Relaxed structures from a DFT study of the reaction GeH3* → GeH2* + H* (decomposition of an adsorbed fragment; the group's H moves to a surface Si atom that is three or more bonds from its site, and its Ge atom bonds to a surface Si atom that is two bonds from its site) at the two atoms of one dimer (Si-GeH3 and Ge-H) on otherwise clean Si(001)-2×1

They can include metastable forms and reference structures, such as a clean host or a free molecule. Learned potentials proposed many of the starting structures, and made any amorphous part.

A slab (Ge2H36Si111), relaxed in r2SCAN+rVV10 with the first 64 atoms held:
149
Lattice="15.3748 0 0 0 15.3748 0 0 0 25" pbc="T T F"
H 1.922 0.789 6
H 5.766 0.789 6
H 9.609 0.789 6
H 13.453 0.789 6
H 1.922 3.055 6
H 5.766 3.055 6
H 9.609 3.055 6
H 13.453 3.055 6
H 1.922 4.633 6
H 5.766 4.633 6
H 9.609 4.633 6
H 13.453 4.633 6
H 1.922 6.899 6
H 5.766 6.899 6
H 9.609 6.899 6
H 13.453 6.899 6
H 1.922 8.476 6
H 5.766 8.476 6
H 9.609 8.476 6
H 13.453 8.476 6
H 1.922 10.742 6
H 5.766 10.742 6
H 9.609 10.742 6
H 13.453 10.742 6
H 1.922 12.32 6
H 5.766 12.32 6
H 9.609 12.32 6
H 13.453 12.32 6
H 1.922 14.586 6
H 5.766 14.586 6
H 9.609 14.586 6
H 13.453 14.586 6
Si 1.922 1.922 6.968
Si 5.766 1.922 6.968
Si 9.609 1.922 6.968
Si 13.453 1.922 6.968
Si 1.922 5.766 6.968
Si 5.766 5.766 6.968
Si 9.609 5.766 6.968
Si 13.453 5.766 6.968
Si 1.922 9.609 6.968
Si 5.766 9.609 6.968
Si 9.609 9.609 6.968
Si 13.453 9.609 6.968
Si 1.922 13.453 6.968
Si 5.766 13.453 6.968
Si 9.609 13.453 6.968
Si 13.453 13.453 6.968
Si 0 1.922 8.327
Si 3.844 1.922 8.327
Si 7.687 1.922 8.327
Si 11.531 1.922 8.327
Si 0 5.766 8.327
Si 3.844 5.766 8.327
Si 7.687 5.766 8.327
Si 11.531 5.766 8.327
Si 0 9.609 8.327
Si 3.844 9.609 8.327
Si 7.687 9.609 8.327
Si 11.531 9.609 8.327
Si 0 13.453 8.327
Si 3.844 13.453 8.327
Si 7.687 13.453 8.327
Si 11.531 13.453 8.327
Si 3.908 0 9.682
Si 7.673 0 9.686
Si 11.597 0 9.681
Si 15.359 0 9.687
Si 3.864 3.843 9.685
Si 7.63 3.844 9.688
Si 11.544 3.842 9.686
Si 15.315 3.842 9.679
Si 3.907 7.687 9.681
Si 7.661 7.687 9.68
Si 11.588 7.687 9.679
Si 15.358 7.687 9.685
Si 3.864 11.532 9.685
Si 7.63 11.531 9.688
Si 11.545 11.532 9.686
Si 15.315 11.533 9.679
Si 1.954 0 10.942
Si 9.644 0 10.94
Si 1.893 3.843 10.938
Si 1.953 7.688 10.94
Si 9.629 7.688 10.929
Si 1.893 11.531 10.938
Si 9.583 3.847 10.958
Si 9.584 11.527 10.957
Si 5.793 0 11.142
Si 13.481 0 11.144
Si 5.739 3.844 11.145
Si 13.427 3.836 11.131
Si 5.787 7.688 11.143
Si 13.475 7.688 11.136
Si 5.739 11.531 11.145
Si 13.427 11.539 11.131
Si 1.92 1.923 12.268
Si 9.612 1.916 12.276
Si 1.921 5.765 12.266
Si 9.578 5.779 12.262
Si 1.922 9.61 12.267
Si 9.578 9.596 12.262
Si 1.92 13.451 12.267
Si 9.611 13.458 12.275
Si 13.465 5.758 12.532
Si 13.465 9.617 12.532
Si 5.762 1.919 12.552
Si 13.45 1.922 12.553
Si 5.77 5.764 12.553
Si 5.77 9.611 12.553
Si 5.762 13.456 12.552
Si 13.45 13.452 12.554
Si 3.733 1.816 13.806
Si 11.427 1.796 13.818
Si 0.104 2.032 13.803
Si 7.789 2.014 13.807
Si 0.107 5.652 13.801
Si 7.804 5.716 13.795
Si 11.424 5.782 13.752
Si 3.738 5.874 13.8
Si 3.738 9.504 13.8
Si 11.424 9.593 13.753
Si 0.107 9.721 13.801
Si 7.804 9.66 13.794
Si 0.105 13.342 13.803
Si 7.79 13.36 13.807
Si 3.733 13.562 13.806
Si 11.426 13.578 13.818
Si 0.979 0 14.538
Si 2.85 3.846 14.537
Si 10.497 3.797 14.537
Si 0.984 7.687 14.53
Si 2.849 11.531 14.536
Si 10.495 11.578 14.537
Si 8.692 0 14.553
Si 8.295 7.688 14.997
Ge 10.736 7.687 15.042
Si 8.285 3.858 15.216
Si 8.283 11.516 15.218
Si 3.202 0.001 15.261
Si 10.919 0 15.291
Si 0.625 3.843 15.267
Si 3.205 7.689 15.255
Si 0.625 11.531 15.266
H 11.333 7.688 16.456
Ge 7.523 7.697 17.243
H 5.998 7.76 17.272
H 7.978 6.427 17.954
H 8.085 8.909 17.978

A slab (Ge2H36Si111), relaxed in r2SCAN+rVV10 with the first 64 atoms held:
149
Lattice="15.3748 0 0 0 15.3748 0 0 0 25" pbc="T T F"
H 1.922 0.789 6
H 5.766 0.789 6
H 9.609 0.789 6
H 13.453 0.789 6
H 1.922 3.055 6
H 5.766 3.055 6
H 9.609 3.055 6
H 13.453 3.055 6
H 1.922 4.633 6
H 5.766 4.633 6
H 9.609 4.633 6
H 13.453 4.633 6
H 1.922 6.899 6
H 5.766 6.899 6
H 9.609 6.899 6
H 13.453 6.899 6
H 1.922 8.476 6
H 5.766 8.476 6
H 9.609 8.476 6
H 13.453 8.476 6
H 1.922 10.742 6
H 5.766 10.742 6
H 9.609 10.742 6
H 13.453 10.742 6
H 1.922 12.32 6
H 5.766 12.32 6
H 9.609 12.32 6
H 13.453 12.32 6
H 1.922 14.586 6
H 5.766 14.586 6
H 9.609 14.586 6
H 13.453 14.586 6
Si 1.922 1.922 6.968
Si 5.766 1.922 6.968
Si 9.609 1.922 6.968
Si 13.453 1.922 6.968
Si 1.922 5.766 6.968
Si 5.766 5.766 6.968
Si 9.609 5.766 6.968
Si 13.453 5.766 6.968
Si 1.922 9.609 6.968
Si 5.766 9.609 6.968
Si 9.609 9.609 6.968
Si 13.453 9.609 6.968
Si 1.922 13.453 6.968
Si 5.766 13.453 6.968
Si 9.609 13.453 6.968
Si 13.453 13.453 6.968
Si 0 1.922 8.327
Si 3.844 1.922 8.327
Si 7.687 1.922 8.327
Si 11.531 1.922 8.327
Si 0 5.766 8.327
Si 3.844 5.766 8.327
Si 7.687 5.766 8.327
Si 11.531 5.766 8.327
Si 0 9.609 8.327
Si 3.844 9.609 8.327
Si 7.687 9.609 8.327
Si 11.531 9.609 8.327
Si 0 13.453 8.327
Si 3.844 13.453 8.327
Si 7.687 13.453 8.327
Si 11.531 13.453 8.327
Si 3.908 0 9.682
Si 7.673 0 9.686
Si 11.597 0 9.681
Si 15.359 0 9.687
Si 3.864 3.843 9.685
Si 7.63 3.844 9.688
Si 11.544 3.842 9.686
Si 15.315 3.842 9.679
Si 3.906 7.687 9.681
Si 7.661 7.687 9.68
Si 11.589 7.687 9.679
Si 15.358 7.687 9.686
Si 3.863 11.532 9.686
Si 7.63 11.531 9.688
Si 11.545 11.532 9.686
Si 15.315 11.533 9.679
Si 1.954 0 10.942
Si 9.644 0 10.94
Si 1.893 3.843 10.938
Si 1.953 7.688 10.942
Si 9.63 7.687 10.928
Si 1.893 11.532 10.94
Si 9.583 3.847 10.958
Si 9.584 11.527 10.957
Si 5.793 0 11.142
Si 13.481 0 11.144
Si 5.739 3.844 11.145
Si 13.427 3.835 11.132
Si 5.787 7.688 11.143
Si 13.475 7.687 11.136
Si 5.739 11.531 11.145
Si 13.427 11.539 11.132
Si 1.92 1.923 12.268
Si 9.612 1.916 12.277
Si 1.921 5.764 12.267
Si 9.578 5.779 12.261
Si 1.923 9.61 12.268
Si 9.578 9.596 12.261
Si 1.92 13.453 12.268
Si 9.611 13.458 12.275
Si 13.465 5.757 12.532
Si 13.464 9.617 12.532
Si 5.762 1.919 12.552
Si 13.45 1.922 12.554
Si 5.77 5.764 12.553
Si 5.77 9.611 12.553
Si 5.762 13.456 12.552
Si 13.449 13.453 12.554
Si 3.734 1.816 13.806
Si 11.427 1.795 13.82
Si 0.105 2.032 13.803
Si 7.789 2.015 13.808
Si 0.106 5.649 13.801
Si 7.804 5.716 13.794
Si 11.423 5.782 13.752
Si 3.738 5.873 13.801
Si 3.74 9.503 13.802
Si 11.423 9.593 13.752
Si 0.106 9.72 13.801
Si 7.805 9.66 13.793
Si 0.104 13.344 13.803
Si 7.79 13.359 13.807
Si 3.734 13.561 13.806
Si 11.426 13.579 13.818
Si 0.98 0 14.538
Si 2.848 3.846 14.537
Si 10.497 3.797 14.537
Si 0.983 7.685 14.528
Si 2.853 11.53 14.54
Si 10.495 11.578 14.536
Si 8.692 0 14.552
Si 8.295 7.688 14.996
Ge 10.736 7.687 15.044
Si 8.284 3.859 15.219
Si 8.283 11.516 15.221
Si 3.202 0.001 15.26
Si 10.919 0 15.294
Si 0.623 3.841 15.271
Si 3.203 7.687 15.256
Si 0.627 11.531 15.263
H 11.338 7.688 16.456
Ge 7.475 7.699 17.225
H 5.949 7.755 17.202
H 7.917 6.436 17.955
H 8.006 8.917 17.973

A slab (Ge2H36Si111), relaxed in r2SCAN+rVV10 with the first 64 atoms held:
149
Lattice="15.3748 0 0 0 15.3748 0 0 0 25" pbc="T T F"
H 1.922 0.789 6
H 5.766 0.789 6
H 9.609 0.789 6
H 13.453 0.789 6
H 1.922 3.055 6
H 5.766 3.055 6
H 9.609 3.055 6
H 13.453 3.055 6
H 1.922 4.633 6
H 5.766 4.633 6
H 9.609 4.633 6
H 13.453 4.633 6
H 1.922 6.899 6
H 5.766 6.899 6
H 9.609 6.899 6
H 13.453 6.899 6
H 1.922 8.476 6
H 5.766 8.476 6
H 9.609 8.476 6
H 13.453 8.476 6
H 1.922 10.742 6
H 5.766 10.742 6
H 9.609 10.742 6
H 13.453 10.742 6
H 1.922 12.32 6
H 5.766 12.32 6
H 9.609 12.32 6
H 13.453 12.32 6
H 1.922 14.586 6
H 5.766 14.586 6
H 9.609 14.586 6
H 13.453 14.586 6
Si 1.922 1.922 6.968
Si 5.766 1.922 6.968
Si 9.609 1.922 6.968
Si 13.453 1.922 6.968
Si 1.922 5.766 6.968
Si 5.766 5.766 6.968
Si 9.609 5.766 6.968
Si 13.453 5.766 6.968
Si 1.922 9.609 6.968
Si 5.766 9.609 6.968
Si 9.609 9.609 6.968
Si 13.453 9.609 6.968
Si 1.922 13.453 6.968
Si 5.766 13.453 6.968
Si 9.609 13.453 6.968
Si 13.453 13.453 6.968
Si 0 1.922 8.327
Si 3.844 1.922 8.327
Si 7.687 1.922 8.327
Si 11.531 1.922 8.327
Si 0 5.766 8.327
Si 3.844 5.766 8.327
Si 7.687 5.766 8.327
Si 11.531 5.766 8.327
Si 0 9.609 8.327
Si 3.844 9.609 8.327
Si 7.687 9.609 8.327
Si 11.531 9.609 8.327
Si 0 13.453 8.327
Si 3.844 13.453 8.327
Si 7.687 13.453 8.327
Si 11.531 13.453 8.327
Si 3.908 0 9.681
Si 7.674 0 9.686
Si 11.597 0 9.681
Si 15.358 0 9.687
Si 3.863 3.843 9.685
Si 7.63 3.844 9.688
Si 11.545 3.842 9.687
Si 15.314 3.842 9.679
Si 3.907 7.687 9.681
Si 7.661 7.687 9.679
Si 11.589 7.687 9.678
Si 15.358 7.687 9.686
Si 3.863 11.532 9.685
Si 7.63 11.531 9.688
Si 11.545 11.533 9.686
Si 15.314 11.533 9.679
Si 1.954 0 10.94
Si 9.644 0 10.941
Si 1.892 3.843 10.939
Si 1.953 7.687 10.941
Si 9.63 7.687 10.927
Si 1.892 11.531 10.939
Si 9.584 3.847 10.958
Si 9.584 11.528 10.957
Si 5.794 0 11.14
Si 13.48 0 11.145
Si 5.739 3.845 11.143
Si 13.427 3.835 11.133
Si 5.788 7.687 11.143
Si 13.475 7.688 11.136
Si 5.739 11.529 11.143
Si 13.427 11.54 11.133
Si 1.922 1.922 12.266
Si 9.611 1.917 12.277
Si 1.922 5.764 12.267
Si 9.577 5.78 12.261
Si 1.923 9.61 12.268
Si 9.579 9.596 12.26
Si 1.922 13.452 12.266
Si 9.611 13.458 12.276
Si 5.762 1.92 12.549
Si 13.464 5.758 12.533
Si 13.463 9.618 12.533
Si 5.763 13.455 12.549
Si 13.449 1.921 12.556
Si 5.771 5.764 12.553
Si 5.771 9.61 12.552
Si 13.449 13.454 12.557
Si 3.736 1.816 13.804
Si 11.424 1.795 13.822
Si 0.106 2.029 13.803
Si 7.787 2.018 13.807
Si 0.106 5.652 13.8
Si 7.805 5.716 13.794
Si 11.422 5.783 13.752
Si 3.74 5.872 13.801
Si 3.741 9.504 13.801
Si 11.422 9.593 13.753
Si 0.106 9.722 13.801
Si 7.806 9.659 13.792
Si 0.107 13.345 13.803
Si 7.788 13.356 13.806
Si 3.736 13.561 13.803
Si 11.424 13.58 13.821
Si 0.993 0 14.536
Si 2.854 3.846 14.538
Si 10.493 3.797 14.535
Si 0.983 7.687 14.527
Si 2.854 11.531 14.537
Si 10.492 11.578 14.536
Si 8.68 -0.001 14.552
Si 8.295 7.689 14.996
Ge 10.736 7.688 15.045
Si 8.282 3.86 15.222
Si 8.28 11.514 15.223
Si 3.217 0.001 15.264
Si 10.906 0 15.293
Si 0.628 3.841 15.264
Si 3.202 7.688 15.253
Si 0.629 11.532 15.264
H 11.337 7.689 16.457
Ge 7.458 7.71 17.219
H 5.936 7.833 17.175
H 7.831 6.42 17.94
H 8.031 8.895 17.989

A slab (Ge2H36Si111), relaxed in r2SCAN+rVV10 with the first 64 atoms held:
149
Lattice="15.3748 0 0 0 15.3748 0 0 0 25" pbc="T T F"
H 1.922 0.789 6
H 5.766 0.789 6
H 9.609 0.789 6
H 13.453 0.789 6
H 1.922 3.055 6
H 5.766 3.055 6
H 9.609 3.055 6
H 13.453 3.055 6
H 1.922 4.633 6
H 5.766 4.633 6
H 9.609 4.633 6
H 13.453 4.633 6
H 1.922 6.899 6
H 5.766 6.899 6
H 9.609 6.899 6
H 13.453 6.899 6
H 1.922 8.476 6
H 5.766 8.476 6
H 9.609 8.476 6
H 13.453 8.476 6
H 1.922 10.742 6
H 5.766 10.742 6
H 9.609 10.742 6
H 13.453 10.742 6
H 1.922 12.32 6
H 5.766 12.32 6
H 9.609 12.32 6
H 13.453 12.32 6
H 1.922 14.586 6
H 5.766 14.586 6
H 9.609 14.586 6
H 13.453 14.586 6
Si 1.922 1.922 6.968
Si 5.766 1.922 6.968
Si 9.609 1.922 6.968
Si 13.453 1.922 6.968
Si 1.922 5.766 6.968
Si 5.766 5.766 6.968
Si 9.609 5.766 6.968
Si 13.453 5.766 6.968
Si 1.922 9.609 6.968
Si 5.766 9.609 6.968
Si 9.609 9.609 6.968
Si 13.453 9.609 6.968
Si 1.922 13.453 6.968
Si 5.766 13.453 6.968
Si 9.609 13.453 6.968
Si 13.453 13.453 6.968
Si 0 1.922 8.327
Si 3.844 1.922 8.327
Si 7.687 1.922 8.327
Si 11.531 1.922 8.327
Si 0 5.766 8.327
Si 3.844 5.766 8.327
Si 7.687 5.766 8.327
Si 11.531 5.766 8.327
Si 0 9.609 8.327
Si 3.844 9.609 8.327
Si 7.687 9.609 8.327
Si 11.531 9.609 8.327
Si 0 13.453 8.327
Si 3.844 13.453 8.327
Si 7.687 13.453 8.327
Si 11.531 13.453 8.327
Si 3.904 0.004 9.687
Si 7.655 0.004 9.687
Si 11.542 0.007 9.712
Si 15.333 0.001 9.699
Si 3.876 3.839 9.689
Si 7.665 3.835 9.684
Si 11.58 3.829 9.658
Si 15.333 3.844 9.679
Si 3.891 7.693 9.662
Si 7.665 7.69 9.664
Si 11.587 7.702 9.669
Si 15.33 7.69 9.685
Si 3.878 11.526 9.703
Si 7.654 11.531 9.692
Si 11.537 11.524 9.691
Si 15.316 11.528 9.683
Si 1.943 0.001 10.939
Si 9.643 3.798 10.923
Si 1.936 7.686 10.917
Si 9.629 7.712 10.907
Si 9.578 0.036 11.002
Si 1.906 3.844 10.958
Si 1.895 11.533 10.954
Si 9.59 11.506 10.996
Si 5.766 3.807 11.122
Si 13.45 3.83 11.114
Si 5.774 7.698 11.091
Si 13.426 11.537 11.128
Si 5.786 0.017 11.153
Si 13.442 0.008 11.162
Si 13.453 7.691 11.15
Si 5.776 11.543 11.155
Si 9.746 5.76 12.115
Si 1.926 1.919 12.282
Si 1.942 5.793 12.273
Si 1.908 9.584 12.264
Si 9.593 9.568 12.326
Si 1.919 13.457 12.282
Si 9.591 13.455 12.282
Si 9.571 1.953 12.368
Si 5.811 5.762 12.439
Si 13.423 5.742 12.515
Si 5.812 9.596 12.532
Si 13.39 9.627 12.545
Si 5.815 1.927 12.601
Si 13.418 1.939 12.561
Si 13.423 13.447 12.552
Si 5.783 13.471 12.563
Si 7.91 5.742 13.475
Si 3.824 5.787 13.745
Si 3.775 9.586 13.741
Si 3.759 1.799 13.802
Si 0.088 2.023 13.79
Si 0.067 5.629 13.764
Si 11.415 5.654 13.751
Si 0.051 9.731 13.773
Si 11.377 9.666 13.835
Si 0.083 13.357 13.796
Si 11.397 13.379 13.807
Si 3.751 13.588 13.81
Si 7.796 13.578 13.835
Si 7.806 1.966 13.949
Si 11.42 2.081 13.865
Si 7.771 9.479 13.898
Si 0.975 0.003 14.54
Si 2.866 3.811 14.534
Si 0.774 7.678 14.547
Si 2.844 11.576 14.528
Si 10.551 0.051 14.556
Si 8.673 11.538 14.578
Si 8.492 4.038 14.982
Si 8.413 7.444 15.004
Ge 10.857 7.624 14.989
Si 3.125 7.682 14.957
Si 0.64 3.842 15.231
Si 0.622 11.531 15.231
Si 10.891 11.537 15.217
Si 3.2 0.009 15.273
Si 8.335 0.036 15.254
Si 10.906 3.92 15.274
H 11.384 7.582 16.432
H 3.484 7.69 16.402
H 6.079 5.739 16.499
Ge 7.621 5.715 16.573
H 8.013 5.768 18.058

A slab (Ge2H36Si111), relaxed in r2SCAN+rVV10 with the first 64 atoms held:
149
Lattice="15.3748 0 0 0 15.3748 0 0 0 25" pbc="T T F"
H 1.922 0.789 6
H 5.766 0.789 6
H 9.609 0.789 6
H 13.453 0.789 6
H 1.922 3.055 6
H 5.766 3.055 6
H 9.609 3.055 6
H 13.453 3.055 6
H 1.922 4.633 6
H 5.766 4.633 6
H 9.609 4.633 6
H 13.453 4.633 6
H 1.922 6.899 6
H 5.766 6.899 6
H 9.609 6.899 6
H 13.453 6.899 6
H 1.922 8.476 6
H 5.766 8.476 6
H 9.609 8.476 6
H 13.453 8.476 6
H 1.922 10.742 6
H 5.766 10.742 6
H 9.609 10.742 6
H 13.453 10.742 6
H 1.922 12.32 6
H 5.766 12.32 6
H 9.609 12.32 6
H 13.453 12.32 6
H 1.922 14.586 6
H 5.766 14.586 6
H 9.609 14.586 6
H 13.453 14.586 6
Si 1.922 1.922 6.968
Si 5.766 1.922 6.968
Si 9.609 1.922 6.968
Si 13.453 1.922 6.968
Si 1.922 5.766 6.968
Si 5.766 5.766 6.968
Si 9.609 5.766 6.968
Si 13.453 5.766 6.968
Si 1.922 9.609 6.968
Si 5.766 9.609 6.968
Si 9.609 9.609 6.968
Si 13.453 9.609 6.968
Si 1.922 13.453 6.968
Si 5.766 13.453 6.968
Si 9.609 13.453 6.968
Si 13.453 13.453 6.968
Si 0 1.922 8.327
Si 3.844 1.922 8.327
Si 7.687 1.922 8.327
Si 11.531 1.922 8.327
Si 0 5.766 8.327
Si 3.844 5.766 8.327
Si 7.687 5.766 8.327
Si 11.531 5.766 8.327
Si 0 9.609 8.327
Si 3.844 9.609 8.327
Si 7.687 9.609 8.327
Si 11.531 9.609 8.327
Si 0 13.453 8.327
Si 3.844 13.453 8.327
Si 7.687 13.453 8.327
Si 11.531 13.453 8.327
Si 3.903 0.001 9.683
Si 7.665 0.009 9.699
Si 11.549 0.009 9.717
Si 3.869 3.835 9.674
Si 7.639 3.838 9.677
Si 11.582 3.831 9.657
Si 15.339 3.84 9.667
Si 3.888 7.695 9.663
Si 7.658 7.689 9.671
Si 11.594 7.701 9.674
Si 15.355 7.691 9.684
Si 3.876 11.529 9.7
Si 7.648 11.532 9.706
Si 11.539 11.523 9.7
Si 15.315 11.53 9.68
Si 15.346 15.372 9.69
Si 1.909 3.842 10.938
Si 9.625 3.815 10.897
Si 1.949 7.692 10.939
Si 9.632 7.754 10.912
Si 1.893 11.531 10.941
Si 1.945 15.368 10.94
Si 9.596 0.019 11.032
Si 9.592 11.522 11.007
Si 5.741 3.817 11.125
Si 13.457 3.833 11.103
Si 5.764 7.713 11.1
Si 13.477 7.708 11.136
Si 13.432 11.524 11.137
Si 5.782 15.369 11.15
Si 13.458 15.353 11.15
Si 5.76 11.528 11.171
Si 9.682 5.776 12.095
Si 1.922 1.92 12.26
Si 1.942 5.765 12.259
Si 1.911 9.61 12.272
Si 9.574 9.59 12.347
Si 1.916 13.45 12.274
Si 9.58 13.451 12.344
Si 9.535 1.997 12.365
Si 5.724 5.774 12.447
Si 13.494 1.922 12.52
Si 13.519 5.753 12.487
Si 5.759 1.914 12.57
Si 5.772 9.588 12.571
Si 13.425 9.616 12.567
Si 13.436 13.433 12.566
Si 5.777 13.457 12.577
Si 7.835 5.77 13.461
Si 11.475 5.789 13.655
Si 3.726 1.804 13.801
Si 11.496 1.87 13.815
Si 0.123 2.03 13.803
Si 0.132 5.656 13.79
Si 3.756 5.875 13.797
Si 3.732 9.499 13.797
Si 0.091 9.72 13.805
Si 11.389 9.681 13.817
Si 0.097 13.332 13.808
Si 11.423 13.289 13.848
Si 3.735 13.559 13.805
Si 7.736 1.904 13.918
Si 7.766 9.557 13.895
Si 7.791 13.466 13.851
Si 2.864 3.844 14.526
Si 10.586 3.849 14.525
Si 0.991 7.695 14.529
Si 2.855 11.528 14.541
Si 0.98 15.361 14.537
Si 10.481 15.292 14.57
Si 8.265 4.013 14.966
Si 8.37 7.482 14.962
Ge 10.807 7.655 14.993
Si 8.427 11.517 15.055
Si 10.848 11.484 15.248
Si 8.268 15.364 15.211
Si 0.64 3.848 15.262
Si 3.216 7.686 15.257
Si 0.63 11.524 15.268
Si 3.2 15.369 15.264
H 11.36 7.527 16.421
H 7.806 11.534 16.414
Ge 7.694 5.783 16.602
H 6.161 5.735 16.702
H 8.275 5.744 18.022

A slab (Ge2H36Si111), relaxed in r2SCAN+rVV10 with the first 64 atoms held:
149
Lattice="15.3748 0 0 0 15.3748 0 0 0 25" pbc="T T F"
H 1.922 0.789 6
H 5.766 0.789 6
H 9.609 0.789 6
H 13.453 0.789 6
H 1.922 3.055 6
H 5.766 3.055 6
H 9.609 3.055 6
H 13.453 3.055 6
H 1.922 4.633 6
H 5.766 4.633 6
H 9.609 4.633 6
H 13.453 4.633 6
H 1.922 6.899 6
H 5.766 6.899 6
H 9.609 6.899 6
H 13.453 6.899 6
H 1.922 8.476 6
H 5.766 8.476 6
H 9.609 8.476 6
H 13.453 8.476 6
H 1.922 10.742 6
H 5.766 10.742 6
H 9.609 10.742 6
H 13.453 10.742 6
H 1.922 12.32 6
H 5.766 12.32 6
H 9.609 12.32 6
H 13.453 12.32 6
H 1.922 14.586 6
H 5.766 14.586 6
H 9.609 14.586 6
H 13.453 14.586 6
Si 1.922 1.922 6.968
Si 5.766 1.922 6.968
Si 9.609 1.922 6.968
Si 13.453 1.922 6.968
Si 1.922 5.766 6.968
Si 5.766 5.766 6.968
Si 9.609 5.766 6.968
Si 13.453 5.766 6.968
Si 1.922 9.609 6.968
Si 5.766 9.609 6.968
Si 9.609 9.609 6.968
Si 13.453 9.609 6.968
Si 1.922 13.453 6.968
Si 5.766 13.453 6.968
Si 9.609 13.453 6.968
Si 13.453 13.453 6.968
Si 0 1.922 8.327
Si 3.844 1.922 8.327
Si 7.687 1.922 8.327
Si 11.531 1.922 8.327
Si 0 5.766 8.327
Si 3.844 5.766 8.327
Si 7.687 5.766 8.327
Si 11.531 5.766 8.327
Si 0 9.609 8.327
Si 3.844 9.609 8.327
Si 7.687 9.609 8.327
Si 11.531 9.609 8.327
Si 0 13.453 8.327
Si 3.844 13.453 8.327
Si 7.687 13.453 8.327
Si 11.531 13.453 8.327
Si 3.899 0.003 9.684
Si 7.656 0.002 9.692
Si 11.543 0.007 9.714
Si 15.342 0.001 9.69
Si 3.872 3.835 9.679
Si 7.651 3.838 9.685
Si 11.584 3.832 9.661
Si 15.335 3.841 9.672
Si 3.89 7.694 9.663
Si 7.663 7.692 9.674
Si 11.593 7.702 9.675
Si 15.355 7.69 9.686
Si 3.875 11.529 9.697
Si 7.641 11.529 9.698
Si 11.538 11.522 9.695
Si 15.317 11.53 9.677
Si 1.941 0 10.94
Si 1.908 3.843 10.938
Si 9.637 3.809 10.913
Si 1.95 7.689 10.939
Si 9.635 7.729 10.92
Si 1.894 11.532 10.938
Si 9.582 0.02 11.016
Si 9.585 11.504 10.991
Si 5.779 0.007 11.149
Si 13.452 0.004 11.147
Si 5.749 3.819 11.129
Si 13.456 3.84 11.116
Si 5.766 7.706 11.099
Si 13.475 7.694 11.139
Si 13.431 11.527 11.13
Si 5.758 11.529 11.167
Si 9.717 5.765 12.12
Si 1.92 1.923 12.266
Si 1.946 5.766 12.264
Si 1.912 9.611 12.266
Si 9.562 9.582 12.342
Si 9.558 13.437 12.299
Si 1.915 13.453 12.267
Si 9.547 1.968 12.355
Si 13.463 1.935 12.545
Si 5.745 5.773 12.456
Si 13.497 5.755 12.517
Si 13.457 13.447 12.54
Si 5.777 1.92 12.584
Si 5.762 9.587 12.563
Si 13.447 9.615 12.552
Si 5.766 13.465 12.564
Si 7.862 5.766 13.464
Si 11.455 5.747 13.702
Si 3.733 1.809 13.799
Si 0.11 2.041 13.805
Si 11.438 1.981 13.81
Si 0.13 5.656 13.791
Si 3.768 5.875 13.796
Si 3.728 9.499 13.797
Si 11.41 9.612 13.795
Si 0.1 9.719 13.805
Si 0.101 13.343 13.803
Si 11.424 13.41 13.781
Si 7.783 13.498 13.832
Si 3.73 13.564 13.802
Si 7.767 1.939 13.927
Si 7.75 9.53 13.892
Si 0.979 0.002 14.533
Si 2.873 3.848 14.53
Si 0.996 7.69 14.529
Si 2.852 11.531 14.535
Si 10.473 0.011 14.566
Si 10.727 3.904 14.923
Si 8.34 4.036 14.974
Si 8.362 7.474 14.986
Ge 10.804 7.633 15.009
Si 8.335 11.527 15.027
Si 10.735 11.519 14.968
Si 8.268 0.002 15.22
Si 3.199 0.001 15.26
Si 0.65 3.853 15.263
Si 3.22 7.685 15.256
Si 0.628 11.531 15.264
H 11.365 7.584 16.438
H 7.852 11.55 16.438
H 6.092 5.759 16.636
Ge 7.63 5.757 16.593
H 8.153 5.761 18.037
